Relaxed structures from a DFT study of MoCl2 adsorbed on Mo(110) precovered with 5.3 C per nm²

They can include metastable forms and reference structures, such as a clean host or a free molecule. Learned potentials proposed many of the starting structures, and made any amorphous part.

A slab (C6Cl2Mo65), relaxed in rev-vdW-DF2 with the first 32 atoms held:
73
Lattice="10.9074 0 0 -3.6358 10.2836 0 0 0 25" pbc="T T F"
Mo 0 0 6
Mo 2.727 0 6
Mo 5.454 0 6
Mo 8.181 0 6
Mo -0.909 2.571 6
Mo 1.818 2.571 6
Mo 4.545 2.571 6
Mo 7.272 2.571 6
Mo -1.818 5.142 6
Mo 0.909 5.142 6
Mo 3.636 5.142 6
Mo 6.363 5.142 6
Mo -2.727 7.713 6
Mo 0 7.713 6
Mo 2.727 7.713 6
Mo 5.454 7.713 6
Mo 0.909 1.285 8.226
Mo 3.636 1.285 8.226
Mo 6.363 1.285 8.226
Mo 9.089 1.285 8.226
Mo 0 3.856 8.226
Mo 2.727 3.856 8.226
Mo 5.454 3.856 8.226
Mo 8.181 3.856 8.226
Mo -0.909 6.427 8.226
Mo 1.818 6.427 8.226
Mo 4.545 6.427 8.226
Mo 7.272 6.427 8.226
Mo -1.818 8.998 8.226
Mo 0.909 8.998 8.226
Mo 3.636 8.998 8.226
Mo 6.363 8.998 8.226
Mo 4.569 2.541 10.415
Mo -0.911 2.579 10.426
Mo 7.29 2.58 10.396
Mo 0.849 5.14 10.412
Mo 3.615 5.106 10.422
Mo 9.055 5.144 10.388
Mo 0.034 0.03 10.521
Mo 8.213 0.006 10.464
Mo 1.865 2.567 10.498
Mo 6.304 5.143 10.506
Mo -2.727 7.732 10.476
Mo -0.013 7.709 10.461
Mo 2.721 7.674 10.549
Mo 5.467 7.717 10.474
Mo -0.896 10.263 10.454
Mo 1.858 10.256 10.512
Mo 3.799 1.096 12.625
Mo 9.275 1.348 12.554
Mo 8.07 3.957 12.636
Mo 7.297 6.418 12.647
Mo 6.491 1.8 12.687
Mo -0.239 3.888 12.664
Mo 1.692 5.771 12.74
Mo -1.008 6.398 12.677
Mo 4.457 6.383 12.7
Mo -1.889 9.219 12.671
Mo 3.693 9.305 12.685
C 5.566 0.01 12.809
Mo 1.291 1.828 12.829
Mo 3.444 3.793 12.79
Mo 0.899 8.551 12.778
Mo 6.279 8.773 12.776
C 0.087 0.207 12.912
C 2.712 7.522 12.879
C 4.888 2.645 13.636
C 1.555 3.823 13.571
C -0.723 7.992 13.801
Mo 5.924 4.33 13.962
Mo 5.824 6.967 14.684
Cl 4.914 9.241 14.97
Cl 6.364 5.108 16.183

A slab (C6Cl2Mo65), relaxed in rev-vdW-DF2 with the first 32 atoms held:
73
Lattice="10.9074 0 0 -3.6358 10.2836 0 0 0 25" pbc="T T F"
Mo 0 0 6
Mo 2.727 0 6
Mo 5.454 0 6
Mo 8.181 0 6
Mo -0.909 2.571 6
Mo 1.818 2.571 6
Mo 4.545 2.571 6
Mo 7.272 2.571 6
Mo -1.818 5.142 6
Mo 0.909 5.142 6
Mo 3.636 5.142 6
Mo 6.363 5.142 6
Mo -2.727 7.713 6
Mo 0 7.713 6
Mo 2.727 7.713 6
Mo 5.454 7.713 6
Mo 0.909 1.285 8.226
Mo 3.636 1.285 8.226
Mo 6.363 1.285 8.226
Mo 9.089 1.285 8.226
Mo 0 3.856 8.226
Mo 2.727 3.856 8.226
Mo 5.454 3.856 8.226
Mo 8.181 3.856 8.226
Mo -0.909 6.427 8.226
Mo 1.818 6.427 8.226
Mo 4.545 6.427 8.226
Mo 7.272 6.427 8.226
Mo -1.818 8.998 8.226
Mo 0.909 8.998 8.226
Mo 3.636 8.998 8.226
Mo 6.363 8.998 8.226
Mo 9.99 2.547 10.43
Mo 4.588 2.554 10.436
Mo -1.809 5.122 10.415
Mo 3.652 5.169 10.419
Mo 6.379 5.209 10.418
Mo -0.013 7.699 10.446
Mo 5.423 7.729 10.4
Mo -0.917 10.246 10.442
Mo 7.254 10.274 10.432
Mo 8.182 0.021 10.463
Mo 1.813 2.496 10.458
Mo 7.271 2.6 10.492
Mo 0.917 5.112 10.503
Mo 2.675 7.711 10.538
Mo 8.171 7.724 10.478
Mo 5.474 0.015 10.55
Mo 2.952 3.735 12.473
Mo 4.479 6.553 12.549
Mo 8.23 3.963 12.597
Mo -1.027 6.437 12.646
Mo 7.289 6.509 12.61
Mo 6.229 8.879 12.606
Mo 3.587 1.112 12.696
Mo 9.274 1.331 12.664
Mo -0.073 3.741 12.678
Mo 5.555 4.221 12.679
Mo -1.993 9.341 12.748
Mo 3.618 9.407 12.687
Mo 6.344 1.83 12.819
Mo 0.829 8.601 12.753
C 5.433 0.066 12.892
Mo 1.631 5.861 12.91
C 2.691 7.604 12.884
C -0.025 0.165 13.401
Mo 1.186 1.72 13.736
C 4.491 2.771 13.766
C -0.848 8.039 13.757
C 1.574 3.965 14.059
Mo 3.041 3.097 15.091
Cl 1.691 1.357 16.093
Cl 3.525 4.178 17.063

A slab (C6Cl2Mo65), relaxed in rev-vdW-DF2 with the first 32 atoms held:
73
Lattice="10.9074 0 0 -3.6358 10.2836 0 0 0 25" pbc="T T F"
Mo 0 0 6
Mo 2.727 0 6
Mo 5.454 0 6
Mo 8.181 0 6
Mo -0.909 2.571 6
Mo 1.818 2.571 6
Mo 4.545 2.571 6
Mo 7.272 2.571 6
Mo -1.818 5.142 6
Mo 0.909 5.142 6
Mo 3.636 5.142 6
Mo 6.363 5.142 6
Mo -2.727 7.713 6
Mo 0 7.713 6
Mo 2.727 7.713 6
Mo 5.454 7.713 6
Mo 0.909 1.285 8.226
Mo 3.636 1.285 8.226
Mo 6.363 1.285 8.226
Mo 9.089 1.285 8.226
Mo 0 3.856 8.226
Mo 2.727 3.856 8.226
Mo 5.454 3.856 8.226
Mo 8.181 3.856 8.226
Mo -0.909 6.427 8.226
Mo 1.818 6.427 8.226
Mo 4.545 6.427 8.226
Mo 7.272 6.427 8.226
Mo -1.818 8.998 8.226
Mo 0.909 8.998 8.226
Mo 3.636 8.998 8.226
Mo 6.363 8.998 8.226
Mo 4.557 2.532 10.423
Mo 7.268 2.547 10.365
Mo 3.619 5.097 10.417
Mo 0.85 5.154 10.427
Mo 9.056 5.155 10.423
Mo 0.004 7.745 10.367
Mo 0.014 0.046 10.509
Mo 1.847 2.571 10.478
Mo 9.987 2.599 10.472
Mo 6.322 5.145 10.539
Mo -2.733 7.741 10.48
Mo 2.737 7.674 10.543
Mo 5.484 7.706 10.495
Mo -0.91 10.263 10.452
Mo 1.849 10.256 10.504
Mo 4.574 10.278 10.473
Mo 9.273 1.311 12.551
Mo -0.852 6.571 12.605
Mo -1.881 9.124 12.563
Mo 3.766 1.042 12.653
Mo 6.413 1.754 12.69
Mo 7.92 3.778 12.689
Mo 4.465 6.337 12.693
Mo 0.935 8.515 12.659
Mo 3.695 9.285 12.7
Mo 1.246 1.817 12.787
Mo 3.438 3.729 12.78
Mo -0.347 3.954 12.794
Mo 1.696 5.724 12.756
Mo 7.387 6.405 12.785
Mo 6.277 8.759 12.792
C 1.896 10.243 12.836
C 0.115 0.155 12.877
C 2.717 7.485 12.885
C 1.53 3.77 13.549
C 8.993 5.204 13.588
C 4.837 2.579 13.725
Mo 5.825 4.26 14.053
Mo 5.774 6.933 14.667
Cl 4.936 9.256 14.976
Cl 6.33 5.142 16.237

A slab (C6Cl2Mo65), relaxed in rev-vdW-DF2 with the first 32 atoms held:
73
Lattice="10.9074 0 0 -3.6358 10.2836 0 0 0 25" pbc="T T F"
Mo 0 0 6
Mo 2.727 0 6
Mo 5.454 0 6
Mo 8.181 0 6
Mo -0.909 2.571 6
Mo 1.818 2.571 6
Mo 4.545 2.571 6
Mo 7.272 2.571 6
Mo -1.818 5.142 6
Mo 0.909 5.142 6
Mo 3.636 5.142 6
Mo 6.363 5.142 6
Mo -2.727 7.713 6
Mo 0 7.713 6
Mo 2.727 7.713 6
Mo 5.454 7.713 6
Mo 0.909 1.285 8.226
Mo 3.636 1.285 8.226
Mo 6.363 1.285 8.226
Mo 9.089 1.285 8.226
Mo 0 3.856 8.226
Mo 2.727 3.856 8.226
Mo 5.454 3.856 8.226
Mo 8.181 3.856 8.226
Mo -0.909 6.427 8.226
Mo 1.818 6.427 8.226
Mo 4.545 6.427 8.226
Mo 7.272 6.427 8.226
Mo -1.818 8.998 8.226
Mo 0.909 8.998 8.226
Mo 3.636 8.998 8.226
Mo 6.363 8.998 8.226
Mo -0.906 2.567 10.422
Mo 0.866 5.134 10.433
Mo 6.363 5.195 10.374
Mo 9.053 5.155 10.409
Mo -0.89 10.271 10.427
Mo 0.012 0.018 10.503
Mo 8.194 0.002 10.456
Mo 1.869 2.56 10.481
Mo 4.593 2.558 10.471
Mo 7.281 2.567 10.459
Mo 3.617 5.103 10.458
Mo 2.707 7.648 10.533
Mo -0.026 7.714 10.453
Mo 5.453 7.722 10.472
Mo 8.165 7.726 10.499
Mo 1.851 10.257 10.548
Mo 9.196 1.255 12.589
Mo 8.151 3.905 12.591
Mo 5.678 4.11 12.62
Mo 4.462 6.449 12.579
Mo -1.926 9.211 12.641
Mo 3.643 9.279 12.648
Mo 3.746 1.022 12.659
Mo -0.284 3.881 12.672
Mo -0.989 6.396 12.679
Mo 7.346 6.375 12.73
Mo 6.444 1.67 12.831
Mo 1.183 1.769 12.782
Mo 1.669 5.73 12.796
Mo 0.854 8.463 12.809
Mo 6.258 8.71 12.818
C 0.02 0.139 12.883
Mo 3.192 3.635 12.851
C 2.688 7.489 12.892
C 1.845 10.202 12.872
C 4.774 2.557 13.638
C 1.411 3.763 13.717
C -0.716 8.054 14.038
Cl 5.732 7.121 14.698
Mo -2.432 7.544 14.712
Cl -2.391 6.881 16.908

A slab (C6Cl2Mo65), relaxed in rev-vdW-DF2 with the first 32 atoms held:
73
Lattice="10.9074 0 0 -3.6358 10.2836 0 0 0 25" pbc="T T F"
Mo 0 0 6
Mo 2.727 0 6
Mo 5.454 0 6
Mo 8.181 0 6
Mo -0.909 2.571 6
Mo 1.818 2.571 6
Mo 4.545 2.571 6
Mo 7.272 2.571 6
Mo -1.818 5.142 6
Mo 0.909 5.142 6
Mo 3.636 5.142 6
Mo 6.363 5.142 6
Mo -2.727 7.713 6
Mo 0 7.713 6
Mo 2.727 7.713 6
Mo 5.454 7.713 6
Mo 0.909 1.285 8.226
Mo 3.636 1.285 8.226
Mo 6.363 1.285 8.226
Mo 9.089 1.285 8.226
Mo 0 3.856 8.226
Mo 2.727 3.856 8.226
Mo 5.454 3.856 8.226
Mo 8.181 3.856 8.226
Mo -0.909 6.427 8.226
Mo 1.818 6.427 8.226
Mo 4.545 6.427 8.226
Mo 7.272 6.427 8.226
Mo -1.818 8.998 8.226
Mo 0.909 8.998 8.226
Mo 3.636 8.998 8.226
Mo 6.363 8.998 8.226
Mo 3.65 5.117 10.342
Mo 7.303 2.566 10.448
Mo 9.076 5.145 10.394
Mo -0.046 7.708 10.43
Mo 5.453 7.741 10.434
Mo 0.021 0.019 10.5
Mo 8.195 0.004 10.477
Mo 4.585 2.529 10.459
Mo -0.9 2.583 10.462
Mo 1.834 2.571 10.47
Mo 6.362 5.146 10.457
Mo 0.899 5.159 10.489
Mo 2.667 7.687 10.497
Mo 8.158 7.713 10.512
Mo -0.912 10.278 10.504
Mo 1.833 10.255 10.5
Mo 4.309 6.485 12.545
Mo 3.741 1.162 12.551
Mo 9.253 1.25 12.576
Mo 2.886 3.941 12.586
Mo 5.435 3.902 12.606
Mo -0.156 4.002 12.611
Mo 7.24 6.285 12.647
Mo 3.579 9.239 12.627
Mo 6.608 1.566 12.735
Mo 8.19 3.872 12.682
Mo -1.048 6.401 12.689
Mo -1.951 9.182 12.706
C 2.5 7.356 12.751
Mo 0.855 8.501 12.752
Mo 6.161 8.691 12.809
Mo 1.178 1.778 12.897
C 0.014 0.102 13.032
C 1.775 10.258 13.002
C -0.78 7.972 13.823
C 1.356 3.671 13.953
Mo 1.927 5.688 14.008
C 5.785 7.065 14.054
Mo 4.95 5.409 14.649
Cl 6.65 3.218 14.753
Cl 3.021 5.577 16.189

A slab (C6Mo64), relaxed in rev-vdW-DF2 with the first 32 atoms held:
70
Lattice="10.9074 0 0 -3.6358 10.2836 0 0 0 25" pbc="T T F"
Mo 0 0 6
Mo 2.727 0 6
Mo 5.454 0 6
Mo 8.181 0 6
Mo -0.909 2.571 6
Mo 1.818 2.571 6
Mo 4.545 2.571 6
Mo 7.272 2.571 6
Mo -1.818 5.142 6
Mo 0.909 5.142 6
Mo 3.636 5.142 6
Mo 6.363 5.142 6
Mo -2.727 7.713 6
Mo 0 7.713 6
Mo 2.727 7.713 6
Mo 5.454 7.713 6
Mo 0.909 1.285 8.226
Mo 3.636 1.285 8.226
Mo 6.363 1.285 8.226
Mo 9.089 1.285 8.226
Mo 0 3.856 8.226
Mo 2.727 3.856 8.226
Mo 5.454 3.856 8.226
Mo 8.181 3.856 8.226
Mo -0.909 6.427 8.226
Mo 1.818 6.427 8.226
Mo 4.545 6.427 8.226
Mo 7.272 6.427 8.226
Mo -1.818 8.998 8.226
Mo 0.909 8.998 8.226
Mo 3.636 8.998 8.226
Mo 6.363 8.998 8.226
Mo 4.569 2.544 10.413
Mo -0.901 2.575 10.436
Mo 7.3 2.575 10.393
Mo 0.851 5.148 10.417
Mo 3.617 5.122 10.431
Mo 9.062 5.147 10.384
Mo 5.438 7.703 10.428
Mo 0.034 0.019 10.503
Mo 8.218 0.012 10.451
Mo 1.864 2.57 10.497
Mo 6.321 5.144 10.503
Mo -0.011 7.718 10.454
Mo 2.713 7.683 10.542
Mo 8.163 7.718 10.494
Mo -0.898 10.268 10.48
Mo 1.861 10.275 10.521
Mo 3.805 1.159 12.65
Mo 9.256 1.325 12.592
Mo 8.056 3.997 12.648
Mo 7.256 6.452 12.623
Mo 6.492 1.844 12.71
Mo -0.248 3.913 12.661
Mo 1.707 5.813 12.735
Mo -1.022 6.42 12.666
Mo 4.508 6.415 12.659
Mo 6.236 8.772 12.673
Mo -1.911 9.23 12.689
Mo 3.699 9.338 12.664
C 5.566 0.052 12.825
Mo 1.258 1.827 12.833
Mo 3.407 3.813 12.769
Mo 0.908 8.572 12.776
C 2.75 7.553 12.899
C 0.051 0.184 13.005
C 4.92 2.767 13.624
C 1.544 3.841 13.558
C -0.713 8.016 13.794
Mo 5.916 4.471 13.914
